Relaxed structures from a DFT study of one Bi atom on free-standing monolayer h-BN with a six-atom hole (one ring)

They can include metastable forms and reference structures, such as a clean host or a free molecule. Learned potentials proposed many of the starting structures, and made any amorphous part.

A slab (B33BiN33, net moment 1 μB), relaxed in r2SCAN+rVV10:
67
Lattice="14.9964 0 0 -7.4982 12.9873 0 0 0 14" pbc="T T F"
B 2.815 1.633 6.948
N 0.028 2.832 6.933
N 12.523 2.846 6.94
N 2.504 2.93 6.945
B -1.16 3.557 6.933
B 1.168 3.6 6.939
B 11.264 3.601 6.945
N -1.249 5.033 6.935
N 11.251 5.043 6.938
N 1.244 5.056 6.943
N 8.754 5.061 6.948
B -2.488 5.765 6.936
B -0.012 5.767 6.941
B 10.006 5.785 6.941
N -2.513 7.215 6.939
N -0.016 7.213 6.949
N 9.986 7.233 6.939
B -1.265 7.936 6.948
B -3.757 7.962 6.939
B 8.743 7.967 6.943
N -3.772 9.401 6.943
N 8.718 9.433 6.94
B -5.008 10.214 6.942
N -5.04 11.607 6.948
N 3.783 0.714 6.958
N 6.264 0.727 6.97
N 8.747 0.721 6.981
N 11.241 0.696 6.99
B 9.988 1.444 6.975
B 5.05 1.461 6.964
B 7.51 1.451 6.972
B 12.419 1.459 6.958
N 5.018 2.904 6.961
N 7.511 2.896 6.964
N 10.009 2.882 6.957
B 6.271 3.628 6.961
B 8.761 3.618 6.956
B 3.784 3.654 6.954
N 3.755 5.072 6.955
N 6.257 5.067 6.958
B 2.479 5.774 6.953
B 5.005 5.788 6.96
B 7.508 5.789 6.952
N 2.483 7.213 6.962
N 4.991 7.224 6.968
N 7.494 7.236 6.95
B 1.226 7.931 6.962
B 3.726 7.931 6.974
B 6.238 7.938 6.966
N -1.266 9.378 6.956
N 1.224 9.372 6.976
N 3.715 9.366 6.996
N 6.217 9.394 6.981
B 7.465 10.043 6.954
B -2.518 10.105 6.952
B -0.023 10.095 6.969
B 2.466 10.089 6.995
B 4.947 10.104 7.019
N -2.504 11.548 6.959
N -0.016 11.542 6.974
N 2.465 11.532 7.003
B -3.804 12.21 6.954
B 3.722 12.227 7.024
B -1.264 12.258 6.968
B 1.228 12.259 6.986
N 4.934 11.512 7.067
Bi 6.819 12.586 7.05

A slab (B33BiN33, net moment 1 μB), relaxed in r2SCAN+rVV10:
67
Lattice="14.9964 0 0 -7.4982 12.9873 0 0 0 14" pbc="T T F"
B 6.231 7.872 6.948
B 8.763 7.872 6.948
N 6.217 9.343 6.94
N 8.776 9.342 6.94
N -3.749 9.37 6.95
B 7.497 9.722 6.938
B -4.973 10.164 6.944
B 4.97 10.164 6.945
N -5.068 11.537 6.944
N -2.523 11.541 6.949
N 2.521 11.541 6.949
N 5.065 11.537 6.945
B -3.846 12.204 6.948
B 3.843 12.204 6.948
N 3.694 0.708 6.956
N 6.232 0.711 6.954
N 8.761 0.711 6.953
N 11.3 0.708 6.956
Bi -0.001 0.777 7.05
B 4.976 1.42 6.958
B 7.497 1.418 6.955
B 10.017 1.42 6.958
B 2.542 1.491 6.971
B 12.452 1.491 6.97
N 2.474 2.894 6.994
N 4.983 2.867 6.965
N 7.497 2.865 6.958
N 10.011 2.867 6.964
N 12.519 2.894 6.993
B -1.227 3.639 7.023
B 1.224 3.639 7.023
B 3.747 3.604 6.979
B 6.244 3.579 6.961
B 8.75 3.579 6.961
B 11.246 3.604 6.978
N 3.742 5.04 6.978
N 6.243 5.023 6.961
N 8.75 5.023 6.96
N 11.252 5.04 6.977
N -1.252 5.075 7.003
N 1.249 5.075 7.004
B 4.993 5.747 6.965
B 7.497 5.731 6.957
B 10.001 5.747 6.964
B -2.5 5.783 6.982
B -0.001 5.795 6.998
B 2.497 5.783 6.984
N -2.501 7.218 6.969
N -0.001 7.229 6.98
N 2.498 7.218 6.971
N 4.988 7.188 6.957
N 7.497 7.178 6.95
N 10.005 7.188 6.956
B -3.745 7.942 6.957
B -1.251 7.948 6.97
B 1.248 7.948 6.97
B 3.742 7.942 6.959
N -1.251 9.383 6.958
N 1.249 9.383 6.959
N 3.747 9.37 6.951
B -2.506 10.103 6.952
B -0.001 10.103 6.956
B 2.504 10.103 6.953
N -0.001 11.544 6.951
B -1.27 12.248 6.951
B 1.268 12.248 6.951
N -0.001 2.947 7.062

A slab (B33BiN33, net moment 1 μB), relaxed in r2SCAN+rVV10:
67
Lattice="14.9964 0 0 -7.4982 12.9873 0 0 0 14" pbc="T T F"
N 4.935 11.509 6.927
Bi 6.811 12.596 6.945
N 6.265 0.721 7.041
N 8.748 0.716 7.015
N 11.24 0.692 7.004
B 7.511 1.446 7.03
B 9.989 1.439 7.018
B 12.423 1.45 7.035
N 5.019 2.899 7.049
N 7.512 2.891 7.034
N 10.01 2.877 7.033
B 6.273 3.623 7.039
B 8.763 3.613 7.035
B 11.266 3.595 7.044
N 11.252 5.037 7.049
N 3.757 5.066 7.041
N 6.259 5.062 7.034
N 8.755 5.056 7.039
B -0.01 5.76 7.049
B 2.481 5.769 7.04
B 5.007 5.783 7.031
B 7.51 5.784 7.036
B 10.008 5.779 7.046
N -2.51 7.209 7.049
N -0.014 7.207 7.038
N 2.485 7.207 7.024
N 4.993 7.22 7.017
N 7.496 7.232 7.034
N 9.988 7.227 7.049
B -1.262 7.93 7.042
B 1.228 7.925 7.024
B 3.728 7.927 7.01
B 6.24 7.933 7.019
B 8.746 7.961 7.045
N -1.264 9.372 7.038
N 1.226 9.367 7.012
N 3.717 9.361 6.988
N 6.218 9.391 7.006
B 7.468 10.033 7.036
B -2.515 10.099 7.049
B -0.021 10.089 7.024
B 2.468 10.084 6.993
B 4.948 10.101 6.969
N -0.014 11.537 7.024
N 2.466 11.527 6.988
B 3.722 12.223 6.969
B -1.262 12.252 7.039
B 1.229 12.254 7.009
N 3.785 0.709 7.07
B 5.052 1.456 7.054
B 2.816 1.627 7.073
N 0.029 2.825 7.07
N 12.524 2.84 7.051
N 2.506 2.924 7.07
B -1.16 3.549 7.061
B 1.17 3.594 7.065
B 3.786 3.648 7.054
N -1.247 5.026 7.055
N 1.246 5.05 7.052
B -2.486 5.758 7.052
B -3.755 7.956 7.052
N -3.769 9.395 7.056
N 8.721 9.428 7.052
B -5.004 10.209 7.062
N -2.502 11.542 7.052
N -5.037 11.601 7.07
B -3.801 12.204 7.065

A slab (B33BiN33, net moment 1 μB), relaxed in r2SCAN+rVV10:
67
Lattice="14.9964 0 0 -7.4982 12.9873 0 0 0 14" pbc="T T F"
N 3.786 0.719 7.012
N 6.266 0.732 7.016
N 8.749 0.726 7.017
N 11.241 0.702 7.008
B 9.99 1.449 7.014
B 5.052 1.466 7.017
B 7.511 1.456 7.018
B 12.426 1.46 7.011
B 2.818 1.637 7.015
N 0.03 2.835 7.015
N 2.506 2.935 7.021
N 5.02 2.909 7.021
N 7.513 2.901 7.02
N 10.011 2.888 7.016
N 12.525 2.85 7.013
B -1.159 3.559 7.014
B 1.171 3.604 7.021
B 6.274 3.633 7.022
B 8.763 3.623 7.019
B 11.267 3.604 7.014
B 3.787 3.658 7.024
N -1.246 5.036 7.015
N 11.253 5.048 7.013
N 1.247 5.06 7.025
N 3.758 5.077 7.028
N 6.26 5.072 7.024
N 8.756 5.066 7.018
B -2.485 5.768 7.014
B -0.009 5.77 7.021
B 2.481 5.779 7.028
B 5.007 5.793 7.026
B 7.51 5.794 7.021
B 10.009 5.788 7.015
N -2.509 7.219 7.014
N -0.013 7.217 7.022
N 2.486 7.218 7.029
N 4.994 7.231 7.025
N 7.497 7.242 7.019
N 9.989 7.238 7.013
B -1.261 7.94 7.018
B 1.229 7.935 7.025
B 3.729 7.937 7.025
B 6.241 7.943 7.02
B -3.753 7.966 7.013
B 8.747 7.97 7.015
N -3.768 9.405 7.012
N -1.263 9.382 7.017
N 1.227 9.377 7.023
N 3.718 9.372 7.019
N 6.219 9.402 7.013
N 8.723 9.438 7.013
B 7.469 10.04 7.013
B -2.514 10.109 7.013
B -0.021 10.1 7.019
B 2.469 10.094 7.019
B 4.948 10.113 7.006
B -5.002 10.22 7.011
N -0.013 11.547 7.018
N 2.467 11.537 7.016
N 4.935 11.52 6.987
N -5.035 11.611 7.009
N -2.501 11.552 7.013
B -3.8 12.214 7.011
B 3.722 12.234 7.003
B -1.262 12.262 7.016
B 1.23 12.264 7.018
Bi 6.805 12.621 6.971
